Relaxed structures from a DFT study of the Al vacancy at the 1/2⟨110⟩ edge dislocation in Al (Fm-3m)

They can include metastable forms and reference structures, such as a clean host or a free molecule. Learned potentials proposed many of the starting structures, and made any amorphous part.

The defect in the dipole's cell (Al743), relaxed in PBEsol with the first 504 atoms held:
743
Lattice="44.2214 0 0 0.0733 27.8419 2.4589 0 0 9.8355" pbc="T T T"
Al 5.705 1.381 0.748
Al 17.616 1.38 0.744
Al 8.663 1.494 0.717
Al 11.652 1.538 0.703
Al 14.649 1.497 0.713
Al 29.39 0.795 0.841
Al 26.454 0.918 0.82
Al 23.516 1.069 0.798
Al 44.054 1.094 0.795
Al 2.763 1.239 0.775
Al 20.571 1.227 0.774
Al 29.549 7.71 0.784
Al 32.38 7.662 0.786
Al 35.214 7.672 0.785
Al 38.047 7.735 0.78
Al 26.724 7.805 0.781
Al 40.875 7.838 0.775
Al 23.913 7.932 0.781
Al 43.688 7.966 0.775
Al 2.254 8.104 0.787
Al 21.132 8.079 0.795
Al 18.395 8.247 0.841
Al 4.997 8.258 0.827
Al 7.69 8.405 0.917
Al 15.707 8.394 0.939
Al 10.361 8.413 1.019
Al 13.035 8.398 1.031
Al 7.086 3.719 1.524
Al 16.238 3.718 1.517
Al 10.112 3.793 1.476
Al 13.195 3.79 1.47
Al 33.798 3.027 1.644
Al 27.994 3.139 1.628
Al 30.898 3.052 1.641
Al 36.697 3.073 1.636
Al 39.597 3.172 1.621
Al 25.085 3.265 1.61
Al 42.499 3.298 1.605
Al 1.188 3.435 1.587
Al 22.164 3.411 1.589
Al 4.118 3.578 1.564
Al 19.221 3.568 1.561
Al 30.992 10.008 1.591
Al 28.193 10.083 1.593
Al 25.406 10.202 1.598
Al 0.751 10.38 1.605
Al 22.637 10.352 1.61
Al 3.505 10.539 1.625
Al 19.889 10.521 1.634
Al 25.61 17.272 1.602
Al 22.864 17.443 1.628
Al 20.097 17.596 1.641
Al 6.101 17.719 1.649
Al 17.312 17.719 1.646
Al 8.904 17.8 1.65
Al 11.71 17.828 1.65
Al 14.514 17.8 1.649
Al 6.241 10.697 1.658
Al 17.155 10.689 1.668
Al 8.977 10.79 1.696
Al 11.7 10.8 1.716
Al 14.421 10.78 1.704
Al 11.655 6.036 2.095
Al 8.524 6.027 2.199
Al 14.783 6.018 2.173
Al 5.454 5.922 2.335
Al 17.883 5.912 2.322
Al 32.364 5.342 2.441
Al 29.497 5.393 2.436
Al 35.23 5.352 2.439
Al 38.097 5.42 2.431
Al 26.625 5.492 2.425
Al 40.967 5.527 2.42
Al 23.745 5.62 2.411
Al 43.842 5.652 2.407
Al 2.512 5.784 2.388
Al 20.845 5.761 2.386
Al 26.855 12.482 2.41
Al 24.095 12.63 2.425
Al 21.346 12.799 2.448
Al 24.37 19.717 2.442
Al 22.008 26.727 2.445
Al 4.394 26.88 2.424
Al 19.069 26.879 2.423
Al 7.321 27.003 2.404
Al 16.133 27.007 2.401
Al 4.802 12.976 2.467
Al 18.598 12.964 2.473
Al 7.563 13.094 2.491
Al 10.326 13.146 2.512
Al 13.083 13.143 2.515
Al 15.841 13.085 2.497
Al 21.592 19.866 2.459
Al 18.784 19.995 2.46
Al 7.463 20.091 2.46
Al 10.297 20.148 2.455
Al 13.13 20.15 2.454
Al 15.961 20.096 2.456
Al 27.911 26.417 2.5
Al 24.955 26.569 2.469
Al 22.045 1.147 3.245
Al 1.297 1.166 3.244
Al 4.233 1.311 3.221
Al 19.095 1.305 3.219
Al 7.181 1.444 3.191
Al 16.135 1.446 3.186
Al 10.153 1.526 3.166
Al 13.155 1.528 3.164
Al 30.964 7.679 3.245
Al 33.797 7.66 3.245
Al 36.631 7.697 3.241
Al 28.135 7.753 3.241
Al 39.463 7.782 3.236
Al 25.316 7.866 3.239
Al 42.284 7.9 3.233
Al 0.865 8.034 3.237
Al 22.517 8.003 3.244
Al 25.527 14.91 3.235
Al 30.859 0.752 3.307
Al 27.922 0.852 3.29
Al 24.986 0.992 3.268
Al 3.632 8.179 3.261
Al 19.757 8.16 3.271
Al 6.349 8.34 3.325
Al 17.047 8.333 3.343
Al 22.78 15.08 3.26
Al 20.027 15.244 3.281
Al 6.145 15.385 3.292
Al 17.263 15.379 3.293
Al 8.927 15.467 3.3
Al 11.709 15.494 3.305
Al 14.488 15.464 3.302
Al 26.151 21.96 3.344
Al 23.22 22.108 3.301
Al 20.329 22.245 3.282
Al 5.983 22.359 3.272
Al 8.851 22.444 3.263
Al 14.583 22.448 3.261
Al 17.453 22.364 3.269
Al 11.717 22.477 3.258
Al 9.027 8.428 3.433
Al 11.697 8.394 3.499
Al 14.37 8.41 3.452
Al 11.652 3.796 3.923
Al 2.65 3.506 4.036
Al 20.697 3.488 4.035
Al 17.735 3.647 4
Al 5.596 3.651 4.005
Al 8.59 3.769 3.958
Al 14.726 3.768 3.95
Al 32.348 3.03 4.102
Al 35.247 3.042 4.1
Al 29.447 3.089 4.094
Al 38.147 3.118 4.088
Al 26.541 3.199 4.078
Al 41.047 3.233 4.072
Al 23.627 3.337 4.059
Al 43.952 3.366 4.055
Al 29.592 10.04 4.051
Al 26.798 10.138 4.054
Al 24.019 10.274 4.062
Al 21.261 10.434 4.079
Al 2.13 10.458 4.072
Al 4.874 10.62 4.099
Al 18.521 10.609 4.109
Al 15.787 10.747 4.146
Al 7.609 10.757 4.136
Al 24.239 17.359 4.075
Al 21.483 17.522 4.095
Al 18.706 17.662 4.103
Al 7.502 17.765 4.108
Al 10.307 17.821 4.109
Al 13.113 17.821 4.108
Al 15.914 17.766 4.107
Al 24.828 24.307 4.126
Al 21.895 24.46 4.102
Al 4.472 24.598 4.084
Al 18.979 24.6 4.082
Al 7.372 24.71 4.068
Al 16.072 24.715 4.065
Al 10.271 24.779 4.057
Al 13.17 24.782 4.056
Al 10.341 10.801 4.169
Al 13.059 10.794 4.173
Al 10.096 6.039 4.586
Al 13.213 6.032 4.57
Al 6.968 5.985 4.738
Al 16.353 5.978 4.715
Al 19.376 5.836 4.822
Al 3.973 5.853 4.828
Al 11.724 27.094 4.846
Al 33.797 5.339 4.899
Al 28.062 5.438 4.89
Al 30.931 5.361 4.898
Al 36.663 5.38 4.894
Al 39.532 5.47 4.885
Al 25.187 5.554 4.878
Al 42.403 5.588 4.873
Al 1.063 5.718 4.858
Al 22.299 5.689 4.859
Al 28.239 12.423 4.863
Al 25.473 12.552 4.875
Al 22.72 12.714 4.894
Al 3.424 12.899 4.914
Al 19.973 12.884 4.919
Al 6.181 13.042 4.938
Al 17.221 13.032 4.944
Al 25.742 19.634 4.881
Al 22.986 19.793 4.912
Al 20.191 19.933 4.919
Al 6.047 20.046 4.921
Al 17.374 20.05 4.917
Al 8.88 20.126 4.916
Al 14.546 20.129 4.914
Al 11.713 20.156 4.913
Al 26.432 26.49 4.943
Al 23.481 26.648 4.915
Al 2.931 26.811 4.892
Al 20.538 26.804 4.893
Al 5.857 26.946 4.872
Al 17.601 26.947 4.871
Al 8.787 27.05 4.854
Al 14.664 27.054 4.852
Al 8.945 13.128 4.961
Al 14.462 13.121 4.967
Al 11.705 13.151 4.976
Al 8.663 1.494 5.635
Al 11.652 1.538 5.621
Al 14.649 1.497 5.631
Al 26.454 0.919 5.738
Al 23.516 1.069 5.716
Al 44.054 1.094 5.713
Al 2.763 1.239 5.692
Al 20.571 1.227 5.692
Al 5.705 1.381 5.666
Al 17.616 1.38 5.662
Al 29.549 7.71 5.702
Al 32.38 7.662 5.704
Al 35.214 7.672 5.702
Al 38.047 7.735 5.698
Al 26.724 7.805 5.698
Al 40.875 7.838 5.693
Al 23.913 7.932 5.698
Al 43.688 7.966 5.693
Al 2.254 8.104 5.704
Al 21.132 8.079 5.712
Al 4.997 8.258 5.745
Al 26.903 14.833 5.681
Al 24.154 14.994 5.707
Al 21.405 15.164 5.73
Al 4.758 15.325 5.746
Al 18.647 15.317 5.747
Al 21.772 22.178 5.749
Al 18.89 22.308 5.734
Al 7.418 22.407 5.726
Al 16.018 22.412 5.723
Al 10.284 22.468 5.719
Al 13.15 22.47 5.718
Al 29.39 0.795 5.759
Al 18.395 8.247 5.759
Al 7.69 8.405 5.835
Al 7.536 15.433 5.756
Al 15.876 15.428 5.757
Al 10.318 15.488 5.762
Al 13.099 15.486 5.763
Al 24.678 22.036 5.776
Al 10.361 8.413 5.937
Al 13.035 8.397 5.948
Al 15.707 8.394 5.856
Al 7.086 3.719 6.442
Al 16.238 3.718 6.435
Al 10.112 3.792 6.393
Al 13.195 3.789 6.388
Al 27.994 3.139 6.546
Al 39.597 3.172 6.539
Al 25.085 3.265 6.528
Al 42.499 3.298 6.522
Al 1.188 3.435 6.505
Al 22.164 3.411 6.507
Al 4.118 3.578 6.481
Al 19.221 3.568 6.479
Al 30.992 10.008 6.509
Al 28.193 10.083 6.511
Al 25.406 10.202 6.516
Al 0.751 10.38 6.522
Al 22.637 10.352 6.528
Al 3.505 10.539 6.543
Al 25.61 17.272 6.52
Al 22.864 17.443 6.545
Al 20.435 24.532 6.55
Al 5.922 24.658 6.534
Al 17.525 24.662 6.532
Al 8.822 24.752 6.52
Al 11.72 24.79 6.514
Al 14.621 24.756 6.518
Al 33.798 3.027 6.561
Al 30.898 3.052 6.558
Al 36.697 3.073 6.554
Al 19.889 10.521 6.552
Al 6.241 10.697 6.576
Al 17.155 10.689 6.586
Al 8.977 10.79 6.614
Al 11.7 10.8 6.634
Al 14.421 10.78 6.622
Al 20.097 17.596 6.559
Al 6.101 17.719 6.567
Al 17.312 17.719 6.564
Al 8.904 17.8 6.567
Al 11.71 17.828 6.567
Al 14.514 17.8 6.566
Al 26.307 24.227 6.601
Al 23.359 24.385 6.572
Al 11.655 6.036 7.013
Al 8.525 6.027 7.116
Al 14.782 6.018 7.09
Al 17.883 5.912 7.24
Al 38.097 5.42 7.349
Al 26.625 5.492 7.343
Al 40.967 5.527 7.338
Al 23.745 5.62 7.328
Al 43.842 5.652 7.325
Al 2.512 5.784 7.306
Al 20.845 5.761 7.304
Al 5.454 5.922 7.253
Al 26.855 12.481 7.327
Al 24.095 12.63 7.343
Al 4.394 26.88 7.342
Al 19.069 26.879 7.341
Al 7.321 27.003 7.321
Al 16.133 27.007 7.319
Al 10.255 27.081 7.307
Al 13.195 27.084 7.307
Al 32.364 5.342 7.358
Al 29.497 5.393 7.354
Al 35.23 5.352 7.356
Al 21.346 12.799 7.365
Al 4.802 12.976 7.385
Al 18.598 12.964 7.391
Al 7.563 13.094 7.408
Al 10.326 13.146 7.43
Al 13.083 13.143 7.433
Al 15.841 13.085 7.415
Al 24.37 19.717 7.36
Al 21.592 19.866 7.376
Al 18.784 19.995 7.377
Al 7.463 20.091 7.377
Al 10.297 20.148 7.373
Al 13.13 20.15 7.372
Al 15.961 20.096 7.374
Al 27.911 26.417 7.418
Al 24.955 26.569 7.387
Al 22.008 26.727 7.363
Al 4.233 1.311 8.139
Al 19.095 1.305 8.136
Al 7.181 1.444 8.108
Al 16.135 1.446 8.104
Al 10.153 1.526 8.083
Al 13.154 1.528 8.081
Al 30.859 0.752 8.224
Al 27.922 0.852 8.207
Al 24.986 0.992 8.185
Al 22.045 1.147 8.163
Al 1.297 1.166 8.161
Al 30.964 7.68 8.162
Al 33.797 7.66 8.162
Al 36.631 7.697 8.159
Al 28.135 7.753 8.158
Al 39.463 7.782 8.153
Al 25.316 7.866 8.156
Al 42.284 7.9 8.15
Al 0.865 8.034 8.155
Al 22.518 8.003 8.161
Al 3.632 8.179 8.178
Al 19.757 8.159 8.188
Al 6.349 8.34 8.242
Al 25.527 14.91 8.153
Al 22.78 15.08 8.178
Al 20.027 15.244 8.198
Al 6.145 15.385 8.21
Al 17.263 15.379 8.211
Al 8.927 15.467 8.218
Al 11.709 15.494 8.223
Al 14.488 15.464 8.22
Al 23.22 22.108 8.219
Al 20.329 22.245 8.2
Al 5.983 22.359 8.19
Al 8.851 22.444 8.18
Al 14.583 22.448 8.178
Al 17.453 22.364 8.187
Al 11.717 22.477 8.176
Al 17.047 8.334 8.26
Al 26.151 21.96 8.262
Al 9.026 8.428 8.35
Al 11.697 8.394 8.416
Al 14.37 8.41 8.369
Al 11.652 3.796 8.841
Al 17.735 3.647 8.917
Al 5.597 3.651 8.922
Al 8.59 3.769 8.875
Al 14.726 3.768 8.867
Al 32.348 3.03 9.02
Al 35.247 3.042 9.017
Al 29.447 3.089 9.011
Al 38.147 3.118 9.005
Al 26.541 3.199 8.996
Al 41.047 3.233 8.989
Al 23.627 3.337 8.976
Al 43.952 3.366 8.972
Al 2.649 3.506 8.953
Al 20.697 3.488 8.953
Al 29.592 10.04 8.968
Al 26.798 10.138 8.971
Al 24.019 10.274 8.979
Al 21.261 10.434 8.996
Al 2.13 10.458 8.99
Al 4.874 10.62 9.017
Al 18.522 10.609 9.026
Al 24.239 17.359 8.993
Al 21.483 17.522 9.012
Al 18.706 17.662 9.021
Al 7.502 17.765 9.025
Al 10.307 17.821 9.026
Al 13.113 17.821 9.025
Al 15.914 17.766 9.024
Al 24.828 24.307 9.044
Al 21.895 24.46 9.019
Al 4.472 24.598 9.001
Al 18.979 24.6 8.999
Al 7.372 24.71 8.985
Al 16.072 24.715 8.983
Al 10.271 24.779 8.975
Al 13.17 24.782 8.974
Al 15.787 10.747 9.063
Al 7.609 10.757 9.053
Al 10.341 10.801 9.086
Al 13.059 10.794 9.09
Al 10.095 6.039 9.503
Al 13.213 6.032 9.488
Al 16.352 5.978 9.631
Al 19.376 5.836 9.739
Al 3.973 5.853 9.745
Al 6.968 5.985 9.654
Al 33.797 5.339 9.816
Al 28.062 5.438 9.807
Al 30.931 5.361 9.815
Al 36.663 5.38 9.811
Al 39.532 5.47 9.802
Al 25.187 5.554 9.795
Al 42.403 5.588 9.79
Al 1.063 5.718 9.775
Al 22.299 5.689 9.777
Al 28.239 12.423 9.78
Al 25.473 12.552 9.792
Al 22.72 12.714 9.812
Al 3.424 12.899 9.832
Al 19.973 12.884 9.837
Al 25.742 19.634 9.798
Al 22.986 19.793 9.829
Al 20.191 19.933 9.836
Al 6.047 20.046 9.838
Al 17.374 20.05 9.834
Al 8.88 20.126 9.833
Al 14.546 20.129 9.831
Al 11.713 20.156 9.83
Al 23.481 26.648 9.833
Al 2.931 26.811 9.81
Al 20.538 26.804 9.81
Al 5.857 26.946 9.79
Al 17.601 26.948 9.788
Al 8.787 27.05 9.771
Al 11.724 27.094 9.764
Al 14.664 27.054 9.77
Al 6.181 13.042 9.855
Al 17.221 13.032 9.861
Al 8.945 13.128 9.878
Al 14.462 13.122 9.884
Al 11.705 13.151 9.893
Al 26.432 26.49 9.86
Al 26.903 14.833 10.599
Al 24.154 14.994 10.624
Al 21.405 15.164 10.648
Al 7.418 22.407 10.643
Al 16.018 22.412 10.64
Al 10.284 22.468 10.636
Al 13.15 22.47 10.635
Al 4.758 15.325 10.664
Al 18.647 15.317 10.664
Al 7.536 15.433 10.673
Al 15.876 15.428 10.674
Al 10.318 15.488 10.68
Al 13.099 15.486 10.681
Al 24.677 22.036 10.693
Al 21.772 22.178 10.667
Al 18.89 22.308 10.651
Al 17.525 24.662 11.449
Al 8.822 24.751 11.437
Al 11.72 24.79 11.431
Al 14.621 24.756 11.435
Al 26.307 24.227 11.519
Al 23.359 24.385 11.489
Al 20.435 24.532 11.468
Al 5.922 24.658 11.452
Al 10.255 27.081 12.225
Al 13.195 27.084 12.224
Al 38.199 0.821 0.837
Al 41.123 0.945 0.815
Al 32.33 0.725 0.851
Al 35.269 0.737 0.851
Al 31.095 17.038 1.528
Al 33.821 17.029 1.516
Al 36.552 17.079 1.55
Al 33.796 9.99 1.589
Al 36.602 10.025 1.588
Al 39.405 10.109 1.589
Al 42.197 10.236 1.594
Al 28.352 17.115 1.565
Al 39.241 17.176 1.596
Al 41.985 17.307 1.626
Al 0.521 17.462 1.644
Al 3.303 17.601 1.648
Al 32.532 19.422 2.187
Al 35.284 19.438 2.186
Al 29.821 19.416 2.282
Al 32.407 12.332 2.391
Al 35.187 12.34 2.392
Al 29.628 12.38 2.398
Al 37.968 12.394 2.402
Al 40.744 12.513 2.411
Al 43.511 12.66 2.427
Al 2.047 12.821 2.445
Al 27.116 19.548 2.389
Al 40.356 19.585 2.442
Al 1.464 26.737 2.444
Al 43.189 19.732 2.466
Al 1.798 19.868 2.47
Al 4.627 19.992 2.465
Al 30.876 26.311 2.529
Al 33.883 26.27 2.533
Al 36.859 26.322 2.524
Al 39.806 26.43 2.492
Al 42.752 26.588 2.466
Al 31.044 14.692 3.186
Al 33.802 14.676 3.177
Al 36.56 14.706 3.195
Al 28.283 14.772 3.209
Al 39.321 14.791 3.222
Al 42.077 14.937 3.248
Al 33.801 0.722 3.311
Al 36.735 0.771 3.304
Al 39.662 0.881 3.284
Al 42.586 1.016 3.262
Al 0.61 15.101 3.268
Al 3.372 15.256 3.282
Al 41.536 21.964 3.331
Al 0.221 22.108 3.299
Al 3.108 22.242 3.284
Al 38.492 21.697 3.4
Al 29.188 21.822 3.449
Al 32.321 21.779 3.578
Al 35.447 21.783 3.552
Al 32.393 9.993 4.048
Al 35.199 10.001 4.047
Al 38.004 10.061 4.048
Al 40.804 10.17 4.05
Al 32.458 17.026 3.973
Al 35.179 17.04 3.976
Al 29.723 17.063 4.001
Al 37.899 17.103 4
Al 26.982 17.188 4.042
Al 43.588 10.306 4.057
Al 40.627 17.213 4.066
Al 43.367 17.38 4.093
Al 1.913 17.531 4.103
Al 4.701 17.664 4.107
Al 39.889 24.128 4.138
Al 42.859 24.318 4.123
Al 1.561 24.463 4.102
Al 30.803 24.04 4.21
Al 33.874 24.019 4.23
Al 36.945 24.036 4.202
Al 27.793 24.149 4.161
Al 33.842 19.428 4.62
Al 36.542 19.424 4.643
Al 31.15 19.404 4.682
Al 33.796 12.326 4.85
Al 28.461 19.465 4.801
Al 31.016 12.347 4.853
Al 36.578 12.36 4.854
Al 39.358 12.447 4.865
Al 42.131 12.58 4.878
Al 0.669 12.739 4.895
Al 39.165 19.458 4.873
Al 41.864 19.654 4.918
Al 0.41 19.801 4.925
Al 3.219 19.933 4.926
Al 41.275 26.503 4.93
Al 44.221 26.665 4.912
Al 32.375 26.282 4.992
Al 35.377 26.287 4.99
Al 29.391 26.356 4.975
Al 38.341 26.372 4.965
Al 32.422 14.675 5.636
Al 35.178 14.677 5.64
Al 41.126 0.948 5.733
Al 29.662 14.723 5.654
Al 37.941 14.74 5.66
Al 40.703 14.855 5.695
Al 43.452 15.022 5.719
Al 1.989 15.181 5.735
Al 4.547 22.304 5.738
Al 32.329 0.728 5.771
Al 35.269 0.737 5.769
Al 38.199 0.82 5.754
Al 27.648 21.884 5.843
Al 40.06 21.896 5.817
Al 43.003 22.048 5.776
Al 1.67 22.179 5.751
Al 30.755 21.787 5.987
Al 33.875 21.779 6.041
Al 36.983 21.79 5.97
Al 31.086 17.033 6.443
Al 33.808 17.021 6.429
Al 36.528 17.035 6.45
Al 33.796 9.989 6.506
Al 36.602 10.024 6.506
Al 39.405 10.109 6.508
Al 42.199 10.233 6.512
Al 28.349 17.112 6.482
Al 39.261 17.12 6.512
Al 41.993 17.302 6.544
Al 0.527 17.458 6.559
Al 3.304 17.601 6.566
Al 29.29 24.082 6.644
Al 38.432 24.098 6.64
Al 41.393 24.247 6.588
Al 0.106 24.397 6.571
Al 3.017 24.534 6.551
Al 32.334 24.023 6.687
Al 35.411 24.025 6.685
Al 32.479 19.42 7.101
Al 35.158 19.413 7.083
Al 29.801 19.412 7.204
Al 37.809 19.413 7.249
Al 32.405 12.328 7.309
Al 35.187 12.334 7.31
Al 29.627 12.378 7.316
Al 37.969 12.393 7.317
Al 40.746 12.506 7.331
Al 43.511 12.66 7.344
Al 27.107 19.546 7.306
Al 2.047 12.819 7.363
Al 40.483 19.578 7.382
Al 43.235 19.732 7.389
Al 1.809 19.868 7.389
Al 4.63 19.992 7.383
Al 30.879 26.31 7.445
Al 36.861 26.321 7.445
Al 39.812 26.441 7.411
Al 42.753 26.591 7.38
Al 1.467 26.739 7.361
Al 33.874 26.277 7.455
Al 31.041 14.689 8.103
Al 33.797 14.664 8.094
Al 36.56 14.692 8.109
Al 28.282 14.77 8.127
Al 39.322 14.782 8.141
Al 33.8 0.72 8.229
Al 36.735 0.771 8.222
Al 39.66 0.877 8.203
Al 42.59 1.02 8.182
Al 42.074 14.941 8.17
Al 0.608 15.101 8.187
Al 3.371 15.256 8.2
Al 41.543 21.98 8.248
Al 0.229 22.115 8.22
Al 3.108 22.243 8.203
Al 38.574 21.826 8.326
Al 29.184 21.824 8.369
Al 32.316 21.779 8.494
Al 35.411 21.767 8.48
Al 32.444 17.02 8.89
Al 35.158 17.005 8.892
Al 29.717 17.06 8.921
Al 37.892 17.064 8.945
Al 32.395 9.994 8.967
Al 35.199 10 8.966
Al 38.004 10.062 8.967
Al 40.804 10.168 8.968
Al 43.587 10.308 8.975
Al 26.979 17.187 8.96
Al 40.619 17.223 8.987
Al 43.367 17.382 9.012
Al 1.912 17.532 9.023
Al 4.701 17.664 9.025
Al 42.863 24.324 9.041
Al 1.564 24.467 9.02
Al 30.804 24.041 9.125
Al 36.935 24.018 9.128
Al 27.792 24.151 9.079
Al 39.918 24.172 9.077
Al 33.873 24.018 9.151
Al 33.804 19.422 9.547
Al 31.136 19.404 9.612
Al 36.454 19.354 9.611
Al 28.454 19.464 9.721
Al 31.016 12.348 9.771
Al 33.798 12.329 9.769
Al 36.577 12.361 9.774
Al 39.357 12.447 9.786
Al 42.127 12.587 9.797
Al 0.668 12.74 9.812
Al 39.083 19.495 9.843
Al 41.836 19.663 9.844
Al 3.217 19.933 9.845
Al 44.221 26.665 9.829
Al 0.4 19.802 9.852
Al 32.373 26.284 9.913
Al 35.378 26.283 9.909
Al 29.39 26.356 9.891
Al 38.334 26.367 9.888
Al 41.284 26.515 9.855
Al 29.664 14.725 10.573
Al 32.427 14.678 10.556
Al 35.186 14.689 10.564
Al 37.939 14.736 10.586
Al 40.691 14.876 10.618
Al 43.448 15.024 10.636
Al 1.988 15.182 10.653
Al 40.053 21.902 10.746
Al 42.996 22.048 10.69
Al 1.668 22.179 10.67
Al 4.547 22.303 10.655
Al 27.649 21.885 10.762
Al 37.022 21.691 10.872
Al 30.757 21.794 10.902
Al 33.864 21.778 10.968
Al 41.392 24.244 11.519
Al 0.105 24.395 11.488
Al 3.018 24.533 11.47
Al 32.333 24.025 11.606
Al 35.429 24.003 11.592
Al 29.291 24.084 11.561
Al 38.414 24.072 11.558
